Relaxed structures from a DFT study of Al (Fm-3m); under a constant hydrostatic pressure of 4 GPa, in tension along [111]

They can include metastable forms, forms that only their symmetry keeps from distorting, and reference structures, such as a clean host or a free molecule. Many lattices were held, and may come from another functional.

The crystal (Al), relaxed in r2SCAN with its tensile strain held at 1% and its other strains free, under a hydrostatic pressure of 4 GPa:
{"group": "R-3m", "cell": {"a": 2.776, "c": 6.886}, "sites": [["Al", "3a", 0, 0, 0]]}

The crystal (Al), relaxed in r2SCAN with its tensile strain held at 2.5% and its other strains free, under a hydrostatic pressure of 4 GPa:
{"group": "R-3m", "cell": {"a": 2.766, "c": 6.988}, "sites": [["Al", "3a", 0, 0, 0]]}

The crystal (Al), relaxed in r2SCAN with its tensile strain held at 5% and its other strains free, under a hydrostatic pressure of 4 GPa:
{"group": "R-3m", "cell": {"a": 2.751, "c": 7.159}, "sites": [["Al", "3a", 0, 0, 0]]}

The crystal (Al), relaxed in r2SCAN with its tensile strain held at 7.5% and its other strains free, under a hydrostatic pressure of 4 GPa:
{"group": "R-3m", "cell": {"a": 2.739, "c": 7.329}, "sites": [["Al", "3a", 0, 0, 0]]}

The crystal (Al), relaxed in r2SCAN with its tensile strain held at 10% and its other strains free, under a hydrostatic pressure of 4 GPa:
{"group": "R-3m", "cell": {"a": 2.729, "c": 7.5}, "sites": [["Al", "3a", 0, 0, 0]]}

The crystal (Al), relaxed in r2SCAN with its tensile strain held at 12.5% and its other strains free, under a hydrostatic pressure of 4 GPa:
{"group": "R-3m", "cell": {"a": 2.72, "c": 7.67}, "sites": [["Al", "3a", 0, 0, 0]]}

The crystal (Al), relaxed in r2SCAN with its tensile strain held at 15% and its other strains free, under a hydrostatic pressure of 4 GPa:
{"group": "R-3m", "cell": {"a": 2.712, "c": 7.84}, "sites": [["Al", "3a", 0, 0, 0]]}

The crystal (Al), relaxed in r2SCAN with its tensile strain held at 17.5% and its other strains free, under a hydrostatic pressure of 4 GPa:
{"group": "R-3m", "cell": {"a": 2.706, "c": 8.011}, "sites": [["Al", "3a", 0, 0, 0]]}

The crystal (Al), relaxed in r2SCAN with its tensile strain held at 20% and its other strains free, under a hydrostatic pressure of 4 GPa:
{"group": "R-3m", "cell": {"a": 2.7, "c": 8.181}, "sites": [["Al", "3a", 0, 0, 0]]}

The crystal (Al), relaxed in r2SCAN with its tensile strain held at 22.5% and its other strains free, under a hydrostatic pressure of 4 GPa:
{"group": "R-3m", "cell": {"a": 2.694, "c": 8.352}, "sites": [["Al", "3a", 0, 0, 0]]}

The crystal (Al), relaxed in r2SCAN with its tensile strain held at 27.5% and its other strains free, under a hydrostatic pressure of 4 GPa:
{"group": "R-3m", "cell": {"a": 2.685, "c": 8.693}, "sites": [["Al", "3a", 0, 0, 0]]}

The crystal (Al), relaxed in r2SCAN with its tensile strain held at 30% and its other strains free, under a hydrostatic pressure of 4 GPa:
{"group": "R-3m", "cell": {"a": 2.681, "c": 8.863}, "sites": [["Al", "3a", 0, 0, 0]]}

The crystal (Al), relaxed in r2SCAN with its tensile strain held at 32.5% and its other strains free, under a hydrostatic pressure of 4 GPa:
{"group": "R-3m", "cell": {"a": 2.677, "c": 9.034}, "sites": [["Al", "3a", 0, 0, 0]]}

The crystal (Al), relaxed in r2SCAN with its tensile strain held at 25% and its other strains free, under a hydrostatic pressure of 4 GPa:
{"group": "R-3m", "cell": {"a": 2.689, "c": 8.522}, "sites": [["Al", "3a", 0, 0, 0]]}

The crystal (Al), relaxed in PBEsol with its tensile strain held at 1% and its other strains free, under a hydrostatic pressure of 4 GPa:
{"group": "R-3m", "cell": {"a": 2.79, "c": 6.923}, "sites": [["Al", "3a", 0, 0, 0]]}

The crystal (Al), relaxed in PBEsol with its tensile strain held at 2.5% and its other strains free, under a hydrostatic pressure of 4 GPa:
{"group": "R-3m", "cell": {"a": 2.779, "c": 7.026}, "sites": [["Al", "3a", 0, 0, 0]]}

The crystal (Al), relaxed in PBEsol with its tensile strain held at 5% and its other strains free, under a hydrostatic pressure of 4 GPa:
{"group": "R-3m", "cell": {"a": 2.763, "c": 7.197}, "sites": [["Al", "3a", 0, 0, 0]]}

The crystal (Al), relaxed in PBEsol with its tensile strain held at 7.5% and its other strains free, under a hydrostatic pressure of 4 GPa:
{"group": "R-3m", "cell": {"a": 2.75, "c": 7.369}, "sites": [["Al", "3a", 0, 0, 0]]}

The crystal (Al), relaxed in PBEsol with its tensile strain held at 10% and its other strains free, under a hydrostatic pressure of 4 GPa:
{"group": "R-3m", "cell": {"a": 2.739, "c": 7.54}, "sites": [["Al", "3a", 0, 0, 0]]}

The crystal (Al), relaxed in PBEsol with its tensile strain held at 12.5% and its other strains free, under a hydrostatic pressure of 4 GPa:
{"group": "R-3m", "cell": {"a": 2.729, "c": 7.711}, "sites": [["Al", "3a", 0, 0, 0]]}

The crystal (Al), relaxed in PBEsol with its tensile strain held at 15% and its other strains free, under a hydrostatic pressure of 4 GPa:
{"group": "R-3m", "cell": {"a": 2.721, "c": 7.883}, "sites": [["Al", "3a", 0, 0, 0]]}

The crystal (Al), relaxed in PBEsol with its tensile strain held at 17.5% and its other strains free, under a hydrostatic pressure of 4 GPa:
{"group": "R-3m", "cell": {"a": 2.714, "c": 8.054}, "sites": [["Al", "3a", 0, 0, 0]]}

The crystal (Al), relaxed in PBEsol with its tensile strain held at 20% and its other strains free, under a hydrostatic pressure of 4 GPa:
{"group": "R-3m", "cell": {"a": 2.708, "c": 8.226}, "sites": [["Al", "3a", 0, 0, 0]]}

The crystal (Al), relaxed in PBEsol with its tensile strain held at 22.5% and its other strains free, under a hydrostatic pressure of 4 GPa:
{"group": "R-3m", "cell": {"a": 2.701, "c": 8.397}, "sites": [["Al", "3a", 0, 0, 0]]}

The crystal (Al), relaxed in PBEsol with its tensile strain held at 25% and its other strains free, under a hydrostatic pressure of 4 GPa:
{"group": "R-3m", "cell": {"a": 2.697, "c": 8.568}, "sites": [["Al", "3a", 0, 0, 0]]}

The crystal (Al), relaxed in PBEsol with its tensile strain held at 27.5% and its other strains free, under a hydrostatic pressure of 4 GPa:
{"group": "R-3m", "cell": {"a": 2.692, "c": 8.74}, "sites": [["Al", "3a", 0, 0, 0]]}

The crystal (Al), relaxed in PBEsol with its tensile strain held at 30% and its other strains free, under a hydrostatic pressure of 4 GPa:
{"group": "R-3m", "cell": {"a": 2.689, "c": 8.911}, "sites": [["Al", "3a", 0, 0, 0]]}

The crystal (Al), relaxed in PBEsol with its tensile strain held at 32.5% and its other strains free, under a hydrostatic pressure of 4 GPa:
{"group": "R-3m", "cell": {"a": 2.685, "c": 9.082}, "sites": [["Al", "3a", 0, 0, 0]]}

The crystal (Al), relaxed in PBEsol with its tensile strain held at 37.5% and its other strains free, under a hydrostatic pressure of 4 GPa:
{"group": "R-3m", "cell": {"a": 2.678, "c": 9.425}, "sites": [["Al", "3a", 0, 0, 0]]}

The crystal (Al), relaxed in PBEsol with its tensile strain held at 40% and its other strains free, under a hydrostatic pressure of 4 GPa:
{"group": "R-3m", "cell": {"a": 2.676, "c": 9.596}, "sites": [["Al", "3a", 0, 0, 0]]}

The crystal (Al), relaxed in PBEsol with its tensile strain held at 42.5% and its other strains free, under a hydrostatic pressure of 4 GPa:
{"group": "R-3m", "cell": {"a": 2.673, "c": 9.768}, "sites": [["Al", "3a", 0, 0, 0]]}

The crystal (Al), relaxed in PBEsol with its tensile strain held at 35% and its other strains free, under a hydrostatic pressure of 4 GPa:
{"group": "R-3m", "cell": {"a": 2.681, "c": 9.254}, "sites": [["Al", "3a", 0, 0, 0]]}

The crystal (Al), relaxed in RPBE with its tensile strain held at 1% and its other strains free, under a hydrostatic pressure of 4 GPa:
{"group": "R-3m", "cell": {"a": 2.819, "c": 6.995}, "sites": [["Al", "3a", 0, 0, 0]]}

The crystal (Al), relaxed in RPBE with its tensile strain held at 2.5% and its other strains free, under a hydrostatic pressure of 4 GPa:
{"group": "R-3m", "cell": {"a": 2.808, "c": 7.099}, "sites": [["Al", "3a", 0, 0, 0]]}

The crystal (Al), relaxed in RPBE with its tensile strain held at 5% and its other strains free, under a hydrostatic pressure of 4 GPa:
{"group": "R-3m", "cell": {"a": 2.791, "c": 7.272}, "sites": [["Al", "3a", 0, 0, 0]]}

The crystal (Al), relaxed in RPBE with its tensile strain held at 7.5% and its other strains free, under a hydrostatic pressure of 4 GPa:
{"group": "R-3m", "cell": {"a": 2.777, "c": 7.445}, "sites": [["Al", "3a", 0, 0, 0]]}

The crystal (Al), relaxed in RPBE with its tensile strain held at 10% and its other strains free, under a hydrostatic pressure of 4 GPa:
{"group": "R-3m", "cell": {"a": 2.766, "c": 7.618}, "sites": [["Al", "3a", 0, 0, 0]]}

The crystal (Al), relaxed in RPBE with its tensile strain held at 12.5% and its other strains free, under a hydrostatic pressure of 4 GPa:
{"group": "R-3m", "cell": {"a": 2.756, "c": 7.792}, "sites": [["Al", "3a", 0, 0, 0]]}

The crystal (Al), relaxed in RPBE with its tensile strain held at 15% and its other strains free, under a hydrostatic pressure of 4 GPa:
{"group": "R-3m", "cell": {"a": 2.748, "c": 7.965}, "sites": [["Al", "3a", 0, 0, 0]]}

The crystal (Al), relaxed in RPBE with its tensile strain held at 17.5% and its other strains free, under a hydrostatic pressure of 4 GPa:
{"group": "R-3m", "cell": {"a": 2.74, "c": 8.138}, "sites": [["Al", "3a", 0, 0, 0]]}

The crystal (Al), relaxed in RPBE with its tensile strain held at 20% and its other strains free, under a hydrostatic pressure of 4 GPa:
{"group": "R-3m", "cell": {"a": 2.734, "c": 8.311}, "sites": [["Al", "3a", 0, 0, 0]]}

The crystal (Al), relaxed in RPBE with its tensile strain held at 22.5% and its other strains free, under a hydrostatic pressure of 4 GPa:
{"group": "R-3m", "cell": {"a": 2.727, "c": 8.484}, "sites": [["Al", "3a", 0, 0, 0]]}

The crystal (Al), relaxed in RPBE with its tensile strain held at 25% and its other strains free, under a hydrostatic pressure of 4 GPa:
{"group": "R-3m", "cell": {"a": 2.722, "c": 8.657}, "sites": [["Al", "3a", 0, 0, 0]]}

The crystal (Al), relaxed in RPBE with its tensile strain held at 27.5% and its other strains free, under a hydrostatic pressure of 4 GPa:
{"group": "R-3m", "cell": {"a": 2.717, "c": 8.83}, "sites": [["Al", "3a", 0, 0, 0]]}

The crystal (Al), relaxed in RPBE with its tensile strain held at 30% and its other strains free, under a hydrostatic pressure of 4 GPa:
{"group": "R-3m", "cell": {"a": 2.714, "c": 9.004}, "sites": [["Al", "3a", 0, 0, 0]]}

The crystal (Al), relaxed in RPBE with its tensile strain held at 35% and its other strains free, under a hydrostatic pressure of 4 GPa:
{"group": "R-3m", "cell": {"a": 2.707, "c": 9.35}, "sites": [["Al", "3a", 0, 0, 0]]}

The crystal (Al), relaxed in RPBE with its tensile strain held at 37.5% and its other strains free, under a hydrostatic pressure of 4 GPa:
{"group": "R-3m", "cell": {"a": 2.703, "c": 9.523}, "sites": [["Al", "3a", 0, 0, 0]]}

The crystal (Al), relaxed in RPBE with its tensile strain held at 40% and its other strains free, under a hydrostatic pressure of 4 GPa:
{"group": "R-3m", "cell": {"a": 2.701, "c": 9.696}, "sites": [["Al", "3a", 0, 0, 0]]}

The crystal (Al), relaxed in RPBE with its tensile strain held at 42.5% and its other strains free, under a hydrostatic pressure of 4 GPa:
{"group": "R-3m", "cell": {"a": 2.698, "c": 9.869}, "sites": [["Al", "3a", 0, 0, 0]]}

The crystal (Al), relaxed in RPBE with its tensile strain held at 32.5% and its other strains free, under a hydrostatic pressure of 4 GPa:
{"group": "R-3m", "cell": {"a": 2.71, "c": 9.177}, "sites": [["Al", "3a", 0, 0, 0]]}
